Relaxed structures: Fm-3m Pt(110) on R-3m Pt3Te4(0001)

5 cells of Pt(110) on 4 of Pt3Te4(0001), with [001] along [1-210]; the film is strained by +1.6% and −0.5% in the plane and −0.5% along its normal. The learned potential PET-MAD placed the film on the substrate, for up to three pairs of terminations. DFT then relaxed up to 6 Å on each side of the interface, with the rest of the substrate held and the rest of the film rigid, and the same atoms of each slab alone.

The strained slab of Fm-3m Pt(110) alone (Pt45), relaxed in r2SCAN+rVV10:
45
Lattice="3.997 0 0 0 13.8459 0 0 0 24" pbc="T T F"
Pt 2.016 1.595 6.651
Pt 2.016 4.364 6.651
Pt 2.016 7.133 6.651
Pt 2.016 9.903 6.651
Pt 2.016 12.671 6.651
Pt 0.017 0.211 7.782
Pt 0.017 2.98 7.783
Pt 0.017 5.75 7.784
Pt 0.017 8.519 7.783
Pt 0.017 11.288 7.784
Pt 2.014 1.598 9.293
Pt 2.014 4.367 9.294
Pt 2.014 7.137 9.293
Pt 2.014 9.906 9.293
Pt 2.014 12.675 9.293
Pt 0.015 0.215 10.621
Pt 0.015 2.984 10.622
Pt 0.015 5.753 10.622
Pt 0.015 8.522 10.622
Pt 0.015 11.292 10.622
Pt 2.013 1.6 12.008
Pt 2.013 4.369 12.008
Pt 2.013 7.139 12.008
Pt 2.013 9.908 12.008
Pt 2.013 12.677 12.008
Pt 0.015 0.215 13.363
Pt 0.015 2.984 13.363
Pt 0.015 5.753 13.363
Pt 0.015 8.522 13.363
Pt 0.015 11.292 13.363
Pt 2.015 1.599 14.73
Pt 2.015 4.368 14.73
Pt 2.015 7.137 14.73
Pt 2.015 9.906 14.73
Pt 2.015 12.676 14.73
Pt 0.021 0.211 16.238
Pt 0.021 2.981 16.238
Pt 0.021 5.75 16.238
Pt 0.021 8.519 16.238
Pt 0.021 11.288 16.238
Pt 2.021 1.594 17.385
Pt 2.021 4.364 17.385
Pt 2.021 7.133 17.385
Pt 2.021 9.902 17.385
Pt 2.021 12.671 17.385

The interface (Pt57Te16), relaxed in r2SCAN+rVV10:
73
Lattice="3.997 0 0 0 13.8459 0 0 0 35.84" pbc="T T F"
Te 0.002 2.305 6.745
Te 2 5.767 6.745
Te 0.002 9.228 6.745
Te 2 12.69 6.745
Pt 2.001 1.151 7.949
Pt 0.002 4.613 7.949
Pt 2.001 8.074 7.949
Pt 0.002 11.536 7.949
Pt 0.004 -0.001 9.421
Pt 2.002 3.46 9.421
Pt 0.004 6.922 9.421
Pt 2.002 10.383 9.421
Te 0.005 2.308 10.651
Te 2.003 5.77 10.651
Te 0.005 9.231 10.651
Te 2.003 12.693 10.651
Te 2.003 1.133 13.188
Te 0.005 4.709 13.293
Te 2.002 8.088 13.356
Te 0.004 11.544 13.354
Pt 0.004 0.024 14.628
Pt 2.003 3.48 14.586
Pt 0.004 6.954 14.726
Pt 2.002 10.396 14.743
Te 0.005 2.327 15.844
Te 0.004 9.29 16.107
Te 2.003 12.737 16.23
Te 2.004 5.58 16.28
Pt 0.004 13.27 18.024
Pt 0.005 5.068 18.074
Pt 0.006 7.795 18.231
Pt 0.005 2.265 18.317
Pt 0.007 10.553 18.34
Pt 2.004 0.841 19.471
Pt 2.004 3.668 19.506
Pt 2.005 6.41 19.535
Pt 2.005 11.954 19.545
Pt 2.005 9.161 19.594
Pt 0.006 2.246 20.939
Pt 0.006 5.005 20.915
Pt 0.006 13.35 20.904
Pt 0.007 7.783 20.964
Pt 0.007 10.578 20.992
Pt 2.004 0.868 22.296
Pt 2.004 3.641 22.309
Pt 2.005 6.401 22.304
Pt 2.005 9.179 22.336
Pt 2.005 11.96 22.318
Pt 0.005 2.259 23.696
Pt 0.005 5.028 23.696
Pt 0.005 7.797 23.696
Pt 0.005 10.567 23.696
Pt 0.005 13.336 23.696
Pt 2.005 0.874 25.051
Pt 2.005 3.643 25.051
Pt 2.005 6.412 25.051
Pt 2.005 9.181 25.051
Pt 2.005 11.95 25.051
Pt 0.008 2.258 26.418
Pt 0.008 5.027 26.418
Pt 0.008 7.796 26.418
Pt 0.008 10.565 26.418
Pt 0.008 13.334 26.418
Pt 2.01 0.87 27.926
Pt 2.01 3.639 27.926
Pt 2.01 6.409 27.926
Pt 2.01 9.178 27.926
Pt 2.01 11.947 27.926
Pt 0.013 2.253 29.074
Pt 0.013 5.022 29.074
Pt 0.013 7.791 29.074
Pt 0.013 10.561 29.074
Pt 0.013 13.33 29.074
